Relaxed structures: P63mc BeO(11-20) on F-43m YPtSb(110)

3 cells of BeO(11-20) on 2 of YPtSb(110), with [1-100] along [1-10]; the film is strained by +0.2% and −0.3% in the plane and +0.2% along its normal. The learned potential PET-MAD placed the film on the substrate, for up to three pairs of terminations. DFT then relaxed up to 6 Å on each side of the interface, with the rest of the substrate held and the rest of the film rigid, and the same atoms of each slab alone.

The strained slab of P63mc BeO(11-20) alone (72 Be and 72 O atoms), relaxed in r2SCAN+rVV10:
144
Lattice="4.6425 0 0 0 13.131 0 0 0 28" pbc="T T F"
O 1.576 1.364 6.632
O 3.076 3.552 6.633
O 1.577 5.741 6.632
O 3.076 7.929 6.633
O 1.577 10.118 6.633
O 3.077 12.306 6.633
Be 2.935 2.049 6.806
Be 1.717 4.237 6.806
Be 2.935 6.426 6.806
Be 1.718 8.614 6.806
Be 2.936 10.803 6.806
Be 1.718 12.992 6.806
O 3.87 1.398 7.927
Be 0.764 1.932 7.891
O 0.782 3.586 7.927
Be 3.889 4.121 7.891
O 3.87 5.775 7.927
Be 0.764 6.309 7.891
O 0.783 7.963 7.927
Be 3.889 8.498 7.891
O 3.871 10.152 7.927
Be 0.765 10.686 7.891
O 0.783 12.341 7.927
Be 3.889 12.875 7.891
O 1.546 1.4 9.29
Be 3.098 1.937 9.304
O 3.107 3.589 9.29
Be 1.555 4.125 9.304
O 1.546 5.777 9.29
Be 3.098 6.314 9.304
O 3.107 7.966 9.29
Be 1.555 8.502 9.304
O 1.546 10.154 9.29
Be 3.098 10.691 9.304
O 3.106 12.343 9.29
Be 1.555 12.879 9.304
O 3.873 1.398 10.633
Be 0.779 1.936 10.629
O 0.779 3.587 10.633
Be 3.874 4.124 10.629
O 3.874 5.775 10.633
Be 0.779 6.313 10.629
O 0.779 7.964 10.633
Be 3.874 8.501 10.629
O 3.874 10.152 10.633
Be 0.779 10.69 10.629
O 0.779 12.341 10.633
Be 3.874 12.878 10.629
O 1.55 1.399 11.975
Be 3.102 1.937 11.975
O 3.102 3.587 11.975
Be 1.554 4.125 11.975
O 1.55 5.776 11.975
Be 3.102 6.314 11.975
O 3.102 7.964 11.975
Be 1.554 8.502 11.975
O 1.55 10.153 11.975
Be 3.102 10.691 11.975
O 3.102 12.341 11.975
Be 1.554 12.88 11.975
O 3.871 1.399 13.322
Be 0.78 1.937 13.322
O 0.78 3.587 13.322
Be 3.876 4.125 13.322
O 3.871 5.776 13.322
Be 0.78 6.314 13.322
O 0.78 7.964 13.322
Be 3.876 8.502 13.322
O 3.871 10.153 13.322
Be 0.78 10.691 13.322
O 0.78 12.341 13.322
Be 3.876 12.88 13.322
O 1.55 1.399 14.669
Be 3.102 1.937 14.669
O 3.102 3.587 14.669
Be 1.554 4.125 14.669
O 1.55 5.776 14.669
Be 3.102 6.314 14.669
O 3.102 7.964 14.669
Be 1.554 8.502 14.669
O 1.55 10.153 14.669
Be 3.102 10.691 14.669
O 3.102 12.341 14.669
Be 1.554 12.88 14.669
O 3.871 1.399 16.015
Be 0.78 1.937 16.016
O 0.78 3.587 16.015
Be 3.876 4.125 16.016
O 3.871 5.776 16.015
Be 0.78 6.314 16.016
O 0.78 7.964 16.015
Be 3.876 8.502 16.016
O 3.871 10.153 16.015
Be 0.78 10.691 16.016
O 0.78 12.341 16.015
Be 3.876 12.88 16.016
O 1.55 1.399 17.362
Be 3.102 1.937 17.362
O 3.102 3.587 17.362
Be 1.554 4.125 17.362
O 1.55 5.776 17.362
Be 3.102 6.314 17.362
O 3.102 7.964 17.362
Be 1.554 8.502 17.362
O 1.55 10.153 17.362
Be 3.102 10.691 17.362
O 3.102 12.341 17.362
Be 1.554 12.88 17.362
O 3.868 1.401 18.7
Be 0.775 1.939 18.685
O 0.785 3.588 18.7
Be 3.879 4.129 18.684
O 3.868 5.778 18.7
Be 0.775 6.316 18.685
O 0.785 7.965 18.7
Be 3.879 8.506 18.684
O 3.868 10.155 18.7
Be 0.775 10.693 18.685
O 0.785 12.342 18.7
Be 3.879 12.883 18.684
O 1.55 1.395 20.059
Be 3.085 1.932 20.091
O 3.104 3.584 20.058
Be 1.568 4.12 20.09
O 1.55 5.772 20.059
Be 3.085 6.309 20.091
O 3.104 7.961 20.058
Be 1.568 8.498 20.09
O 1.55 10.149 20.059
Be 3.085 10.686 20.091
O 3.104 12.338 20.058
Be 1.568 12.874 20.09
Be 0.614 2.045 21.176
Be 4.042 4.233 21.174
Be 0.614 6.422 21.176
Be 4.042 8.61 21.174
Be 0.614 10.799 21.176
Be 4.042 12.987 21.174
O 3.896 1.359 21.355
O 0.759 3.548 21.357
O 3.896 5.737 21.355
O 0.759 7.925 21.357
O 3.896 10.114 21.355
O 0.759 12.302 21.357
